Relaxed structures: In0.0625Al0.6875Ga0.25Sb/InAs0.6875P0.3125 on GaSb(110)

Each layer is strained to the substrate's lattice, and an alloy is one quasirandom cell.

A superlattice of the two layers (Al22As22Ga8In34P10Sb32), relaxed in r2SCAN:
128
Lattice="8.6394 0 0 0 12.218 0 0 0 34.4505" pbc="T T T"
Al 0 0.132 0.993
Al 4.318 6.273 0.978
Al 4.32 0.1 1.082
Sb 2.168 4.705 1.137
Sb 6.473 4.715 1.119
Al 0.003 6.239 1.066
Sb 2.154 10.794 1.12
Sb 6.486 10.791 1.139
Sb 8.634 1.653 3.207
Sb 4.321 7.725 3.247
Sb 4.326 1.647 3.264
Al 2.163 3.188 3.321
Al 6.476 3.191 3.285
Sb 0 7.731 3.293
Al 2.162 9.274 3.29
Al 6.479 9.278 3.327
Al 8.623 0.164 5.42
Ga 4.331 6.201 5.434
Sb 2.163 10.886 5.386
Ga 4.331 0.154 5.452
Sb 2.16 4.691 5.517
Sb 6.48 4.668 5.481
Ga 8.629 6.199 5.46
Sb 6.473 10.817 5.502
Sb 0.009 1.64 7.647
Sb 4.4 7.666 7.637
Sb 4.314 1.633 7.656
Ga 2.165 3.175 7.693
Al 6.48 3.175 7.684
Sb 8.555 7.67 7.652
In 2.16 9.293 7.665
Al 6.475 9.29 7.686
Al 4.332 0.135 9.867
Al 8.626 0.14 9.858
Sb 2.161 4.681 9.88
Sb 6.476 4.666 9.891
Al 4.329 6.211 9.859
Al 8.628 6.208 9.867
Sb 6.48 10.787 9.899
Sb 2.158 10.858 9.966
Sb 8.631 1.656 12.044
Sb 4.328 1.652 12.051
Al 2.161 3.184 12.093
Al 6.478 3.18 12.087
Sb 0.001 7.737 12.057
Sb 4.319 7.733 12.055
Al 2.162 9.279 12.096
Al 6.477 9.281 12.116
Ga 4.335 0.139 14.213
Al 8.62 0.143 14.223
Ga 4.335 6.21 14.228
Ga 8.623 6.209 14.221
Sb 2.165 10.868 14.218
Sb 2.159 4.696 14.304
Sb 6.479 4.673 14.28
Sb 6.471 10.796 14.324
Sb 4.326 1.63 16.393
Sb 8.637 1.638 16.418
Sb 4.42 7.671 16.421
Sb 8.536 7.68 16.402
Ga 2.166 3.156 16.488
Al 6.479 3.185 16.507
In 2.161 9.265 16.506
Al 6.474 9.325 16.581
As 2.161 4.469 18.569
As 6.476 4.454 18.604
In 8.632 5.991 18.633
P 6.48 10.598 18.588
In 4.376 12.109 18.613
In 8.583 12.114 18.641
In 4.325 5.994 18.666
As 2.159 10.676 18.701
In 2.162 2.902 20.706
As 8.634 7.567 20.748
In 6.482 9.117 20.724
As 4.331 1.386 20.773
As 8.627 1.387 20.811
In 6.476 2.914 20.751
As 4.325 7.57 20.788
In 2.156 9.09 20.804
As 2.163 4.472 22.842
As 6.477 4.486 22.864
In 4.323 6.026 22.937
In 8.638 6 22.868
P 2.158 10.581 22.896
P 6.481 10.577 22.859
In 4.32 12.011 22.877
In 8.637 12.034 22.94
In 2.113 2.87 24.95
In 2.204 9.037 24.947
As 4.326 1.391 24.973
P 8.631 1.38 24.985
In 6.525 2.88 24.954
P 4.328 7.566 24.993
As 8.634 7.568 24.981
In 6.439 9.071 24.957
As 2.162 4.472 27.055
As 6.478 4.473 27.064
In 0 6.003 27.103
In 4.321 6.03 27.061
As 2.159 10.592 27.076
P 6.481 10.582 27.054
In 4.366 12.058 27.1
In 8.594 12.081 27.062
As 4.329 1.38 29.237
As 8.631 1.379 29.233
In 2.165 2.908 29.18
In 6.475 2.923 29.197
As 4.33 7.56 29.23
As 8.63 7.564 29.233
In 2.157 9.081 29.232
In 6.483 9.121 29.176
As 2.162 4.469 31.306
As 6.479 4.471 31.32
P 2.16 10.589 31.308
P 6.48 10.586 31.295
In 4.323 6.009 31.385
In 8.637 5.987 31.351
In 4.321 12.018 31.357
In 8.638 12.038 31.386
P 0.001 1.397 33.445
In 2.116 2.897 33.421
In 6.525 2.89 33.422
P 4.319 7.571 33.441
In 2.204 9.062 33.36
In 6.438 9.06 33.36
As 4.32 1.406 33.467
As 0.003 7.575 33.462
